Relaxed crystal structures

YZnGa (P63/mmc), relaxed in r2SCAN+rVV10:
{"group": "P6_3/mmc", "cell": {"a": 4.339, "c": 7.297}, "sites": [["Y", "2a", 0, 0, 0], ["Zn", "2c", "1/3", "2/3", 0.25], ["Ga", "2d", "1/3", "2/3", 0.75]]}

BaGaGe (P63/mmc), relaxed in r2SCAN+rVV10:
{"group": "P6_3/mmc", "cell": {"a": 4.307, "c": 10.185}, "sites": [["Ba", "2a", 0, 0, 0], ["Ge", "2c", "1/3", "2/3", 0.25], ["Ga", "2d", "1/3", "2/3", 0.75]]}

BaGaSn (P63/mmc), relaxed in r2SCAN+rVV10:
{"group": "P6_3/mmc", "cell": {"a": 4.597, "c": 20.544}, "sites": [["Ba", "2a", 0, 0, 0], ["Ba", "2b", 0, 0, 0.25], ["Ga", "4f", "1/3", "2/3", 0.1476], ["Sn", "4f", "1/3", "2/3", 0.616]]}

BaLaGa (Cmcm), relaxed in r2SCAN+rVV10:
{"group": "Cmcm", "cell": {"a": 4.556, "b": 23.819, "c": 4.26}, "sites": [["La", "4c", 0, 0.065, 0.25], ["Ba", "4c", 0, 0.3193, 0.25], ["Ga", "4c", 0, 0.4669, 0.25]]}

SrLaGa (Cmcm), relaxed in r2SCAN+rVV10:
{"group": "Cmcm", "cell": {"a": 4.521, "b": 22.57, "c": 4.288}, "sites": [["La", "4c", 0, 0.0699, 0.25], ["Sr", "4c", 0, 0.3142, 0.25], ["Ga", "4c", 0, 0.4656, 0.25]]}

BaLaGa (Pmmn), relaxed in r2SCAN+rVV10:
{"group": "Pmmn", "origin": 2, "cell": {"a": 4.528, "b": 4.281, "c": 24.478}, "sites": [["La", "2a", 0.25, 0.25, 0.0495], ["La", "2b", 0.25, 0.75, 0.1786], ["Ga", "2a", 0.25, 0.25, 0.9144], ["Ga", "2b", 0.25, 0.75, 0.851], ["Ba", "2b", 0.25, 0.75, 0.7034], ["Ba", "2b", 0.25, 0.75, 0.4312]]}

BaRhGa (P4/nmm), relaxed in r2SCAN:
{"group": "P4/nmm", "origin": 2, "cell": {"a": 4.46, "c": 8.261}, "sites": [["Rh", "2a", 0.75, 0.25, 0], ["Ga", "2c", 0.25, 0.25, 0.1399], ["Ba", "2c", 0.25, 0.25, 0.704]]}

SrRhGa (P4/nmm), relaxed in r2SCAN:
{"group": "P4/nmm", "origin": 2, "cell": {"a": 4.398, "c": 7.423}, "sites": [["Rh", "2a", 0.75, 0.25, 0], ["Ga", "2c", 0.25, 0.25, 0.163], ["Sr", "2c", 0.25, 0.25, 0.6946]]}

NaPdGa (P4/nmm), relaxed in r2SCAN+rVV10:
{"group": "P4/nmm", "origin": 2, "cell": {"a": 4.09, "c": 7.143}, "sites": [["Pd", "2a", 0.75, 0.25, 0], ["Ga", "2c", 0.25, 0.25, 0.2041], ["Na", "2c", 0.25, 0.25, 0.6544]]}

SrRhGa (P4/nmm), relaxed in r2SCAN+rVV10:
{"group": "P4/nmm", "origin": 2, "cell": {"a": 4.38, "c": 7.324}, "sites": [["Rh", "2a", 0.75, 0.25, 0], ["Ga", "2c", 0.25, 0.25, 0.1661], ["Sr", "2c", 0.25, 0.25, 0.6918]]}

SrRhGa (P213), relaxed in r2SCAN+rVV10:
{"group": "P2_13", "cell": {"a": 6.591}, "sites": [["Sr", "4a", 0.1529, 0.1529, 0.1529], ["Rh", "4a", 0.4212, 0.4212, 0.4212], ["Ga", "4a", 0.8442, 0.8442, 0.8442]]}

SrRhGa (I4/mmm), relaxed in r2SCAN+rVV10:
{"group": "I4/mmm", "cell": {"a": 4.39, "c": 14.34}, "sites": [["Rh", "4c", 0, 0.5, 0], ["Ga", "4e", 0, 0, 0.0926], ["Sr", "4e", 0, 0, 0.3489]]}
